Relaxed structures from a DFT study of InMe3 adsorbed on fluorinated α-Al2O3(0001), with 15.3 bridging F per nm²

They can include metastable forms and reference structures, such as a clean host or a free molecule. Learned potentials proposed many of the starting structures, and made any amorphous part.

A slab (Al42C3F42H9InO42), relaxed in r2SCAN+rVV10 with the first 28 atoms held:
139
Lattice="12.5758 0 0 -6.2879 10.891 0 0 0 27" pbc="T T F"
F 10.91 0.639 5
F 1.387 1.123 5.001
F 3.873 1.349 5.001
F 6.419 2.195 5.001
F 9.472 2.679 5
F -0.618 2.905 5
F 1.928 3.751 5
F 4.981 4.235 5
F 7.466 4.461 5
F -2.563 5.307 5
F 0.489 5.791 5
F 2.975 6.017 5
F 5.521 6.863 5
F -4.002 7.347 5
F -1.516 7.573 5
F 1.03 8.419 5.001
F 4.082 8.903 5
F 6.568 9.129 5
F -3.462 9.975 5
F -0.409 10.459 5
F 2.077 10.684 5
Al 5.391 1.038 5.824
Al 0.899 2.593 5.824
Al 8.984 4.149 5.824
Al 4.492 5.705 5.824
Al 0.001 7.261 5.824
Al -4.49 8.817 5.824
Al 3.594 10.373 5.824
Al 2.696 0.519 6.153
Al 10.78 2.074 6.152
Al 6.289 3.631 6.152
Al 1.797 5.186 6.152
Al -2.694 6.742 6.152
Al 5.39 8.298 6.152
Al 0.899 9.854 6.153
O 4.28 0.076 7.066
O 6.778 0.556 7.066
O 9.605 0.924 7.065
O -0.212 1.632 7.066
O 2.287 2.112 7.066
O 5.114 2.48 7.066
O 7.873 3.188 7.065
O 10.372 3.668 7.065
O 0.622 4.035 7.066
O 3.381 4.744 7.066
O 5.88 5.224 7.065
O 8.706 5.592 7.065
O -1.109 6.3 7.065
O 1.389 6.78 7.066
O 4.215 7.148 7.066
O 6.975 7.856 7.066
O -3.103 8.336 7.066
O -0.276 8.704 7.066
O 2.483 9.411 7.066
O 4.982 9.891 7.066
O -4.768 10.259 7.066
Al 0.001 0 7.881
Al 8.086 1.556 7.881
Al 3.594 3.112 7.881
Al -0.897 4.668 7.88
Al 7.187 6.224 7.88
Al 2.696 7.779 7.882
Al -1.795 9.335 7.881
Al 5.39 1.037 8.426
Al 0.9 2.593 8.426
Al 8.983 4.149 8.423
Al 4.492 5.706 8.425
Al 0.003 7.261 8.425
Al -4.491 8.818 8.426
Al 3.593 10.371 8.425
O 8.361 0.113 9.242
O 11.189 0.482 9.24
O 1.113 0.962 9.243
O 3.871 1.668 9.243
O 6.698 2.039 9.243
O 9.196 2.516 9.238
O -0.622 3.224 9.243
O 2.207 3.594 9.242
O 4.705 4.073 9.24
O 7.463 4.781 9.238
O -2.284 5.15 9.238
O 0.215 5.628 9.242
O 2.972 6.336 9.242
O 5.799 6.707 9.242
O 8.299 7.184 9.242
O -1.519 7.893 9.239
O 1.308 8.262 9.242
O 3.808 8.74 9.242
O 6.565 9.449 9.242
O -3.184 9.817 9.243
O -0.684 10.296 9.243
Al 2.696 0.519 10.165
Al 10.779 2.073 10.155
Al 6.288 3.632 10.155
Al 1.798 5.186 10.165
Al -2.692 6.742 10.154
Al 5.391 8.299 10.165
Al 0.898 9.854 10.165
Al 0.001 0.002 10.478
Al 8.085 1.554 10.477
Al 3.596 3.111 10.478
Al -0.895 4.668 10.477
Al 7.186 6.225 10.477
Al 2.696 7.779 10.479
Al -1.797 9.334 10.478
F 7.054 0.403 11.31
F 9.604 1.24 11.303
F -0.488 1.474 11.308
F 2.567 1.957 11.312
F 5.115 2.799 11.309
F 7.612 3.038 11.302
F -1.944 3.517 11.303
F 0.617 4.35 11.309
F 3.11 4.58 11.311
F 6.156 5.067 11.305
F 8.708 5.891 11.3
F -1.383 6.14 11.303
F 1.666 6.624 11.311
F 4.212 7.466 11.311
F 6.705 7.694 11.309
F -2.827 8.175 11.308
F -0.282 9.02 11.311
F 2.21 9.249 11.311
F 5.259 9.738 11.311
F -4.774 10.579 11.312
F -2.283 10.802 11.312
H 8.929 1.464 13.806
H -0.811 3.674 13.839
H -1.061 5.436 13.791
H 6.78 5.692 13.798
H 7.274 2.116 13.89
H 8.178 6.793 13.867
In 9.073 4.197 14.2
C 8.278 2.178 14.311
C -1.354 4.509 14.283
C 7.726 5.899 14.299
H -1.053 4.582 15.331
H 7.503 6.109 15.349
H 8.219 1.886 15.362

A slab (Al42C3F42H9InO42), relaxed in r2SCAN+rVV10 with the first 28 atoms held:
139
Lattice="12.5758 0 0 -6.2879 10.891 0 0 0 27" pbc="T T F"
F 10.91 0.639 5
F 1.387 1.123 5.001
F 3.873 1.349 5.001
F 6.419 2.195 5.001
F 9.472 2.679 5
F -0.618 2.905 5
F 1.928 3.751 5
F 4.981 4.235 5
F 7.466 4.461 5
F -2.563 5.307 5
F 0.489 5.791 5
F 2.975 6.017 5
F 5.521 6.863 5
F -4.002 7.347 5
F -1.516 7.573 5
F 1.03 8.419 5.001
F 4.082 8.903 5
F 6.568 9.129 5
F -3.462 9.975 5
F -0.409 10.459 5
F 2.077 10.684 5
Al 5.391 1.038 5.824
Al 0.899 2.593 5.824
Al 8.984 4.149 5.824
Al 4.492 5.705 5.824
Al 0.001 7.261 5.824
Al -4.49 8.817 5.824
Al 3.594 10.373 5.824
Al 2.696 0.519 6.153
Al 10.78 2.074 6.152
Al 6.289 3.631 6.153
Al 1.797 5.186 6.152
Al -2.694 6.742 6.153
Al 5.391 8.298 6.152
Al 0.899 9.854 6.153
O 4.28 0.077 7.066
O 6.778 0.556 7.066
O 9.604 0.924 7.065
O -0.212 1.632 7.065
O 2.287 2.112 7.065
O 5.113 2.48 7.066
O 7.873 3.188 7.066
O 10.371 3.668 7.065
O 0.622 4.036 7.065
O 3.382 4.744 7.065
O 5.88 5.224 7.066
O 8.706 5.592 7.065
O -1.109 6.3 7.066
O 1.388 6.779 7.066
O 4.215 7.148 7.065
O 6.975 7.856 7.065
O -3.103 8.336 7.065
O -0.276 8.704 7.066
O 2.483 9.411 7.066
O 4.981 9.891 7.065
O -4.768 10.259 7.066
Al 0 0 7.881
Al 8.085 1.556 7.881
Al 3.594 3.112 7.88
Al -0.898 4.667 7.88
Al 7.187 6.225 7.882
Al 2.696 7.78 7.881
Al -1.796 9.335 7.881
Al 5.391 1.038 8.426
Al 0.899 2.593 8.423
Al 8.983 4.15 8.425
Al 4.494 5.706 8.424
Al 0 7.262 8.426
Al -4.491 8.817 8.425
Al 3.593 10.372 8.425
O 8.362 0.113 9.242
O 11.188 0.482 9.239
O 1.113 0.961 9.239
O 3.87 1.669 9.243
O 6.698 2.038 9.242
O 9.197 2.518 9.24
O -0.622 3.227 9.238
O 2.206 3.594 9.238
O 4.706 4.073 9.24
O 7.463 4.781 9.241
O -2.286 5.151 9.24
O 0.216 5.627 9.244
O 2.973 6.338 9.238
O 5.799 6.707 9.242
O 8.299 7.185 9.241
O -1.52 7.894 9.24
O 1.307 8.261 9.242
O 3.806 8.74 9.242
O 6.564 9.448 9.242
O -3.184 9.818 9.24
O -0.684 10.297 9.242
Al 2.694 0.519 10.159
Al 10.779 2.076 10.156
Al 6.29 3.631 10.164
Al 1.801 5.188 10.15
Al -2.695 6.745 10.162
Al 5.39 8.299 10.165
Al 0.899 9.854 10.164
Al 0 0 10.477
Al 8.086 1.556 10.477
Al 3.597 3.113 10.476
Al -0.9 4.67 10.475
Al 7.187 6.224 10.478
Al 2.694 7.779 10.477
Al -1.797 9.337 10.477
F 7.058 0.402 11.311
F 9.604 1.244 11.308
F -0.477 1.482 11.294
F 2.556 1.963 11.309
F 5.11 2.796 11.309
F 7.602 3.025 11.31
F -1.925 3.513 11.309
F 0.622 4.335 11.309
F 3.108 4.587 11.297
F 6.158 5.069 11.31
F 8.703 5.91 11.309
F -1.379 6.142 11.302
F 1.664 6.619 11.308
F 4.209 7.465 11.31
F 6.701 7.693 11.31
F -2.826 8.183 11.309
F -0.282 9.023 11.311
F 2.208 9.246 11.312
F 5.258 9.739 11.31
F -4.771 10.578 11.307
F -2.284 10.808 11.309
H 0.844 0.569 13.748
H 3.611 2.888 13.781
H -1.455 4.684 13.814
H -0.097 5.831 13.768
H 11.747 1.148 13.939
H 3.318 4.637 13.926
In 0.906 3.292 14.19
C 0.192 1.244 14.306
C 3.044 3.655 14.311
C -0.497 4.947 14.264
H -0.684 5.204 15.309
H 0.21 0.931 15.353
H 3.339 3.609 15.362

The free adsorbate (C3H9In), relaxed in r2SCAN+rVV10:
13
C3H9In
In 0.001 0 -0.006
C -0.808 -2.013 0.012
H -0.547 -2.503 0.953
H -0.371 -2.603 -0.795
H -1.892 -2.018 -0.092
C -1.339 1.705 0.013
H -1.999 1.669 -0.856
H -0.798 2.65 0.004
H -1.971 1.671 0.903
C 2.148 0.308 -0.032
H 2.455 0.843 0.868
H 2.695 -0.632 -0.084
H 2.426 0.925 -0.888
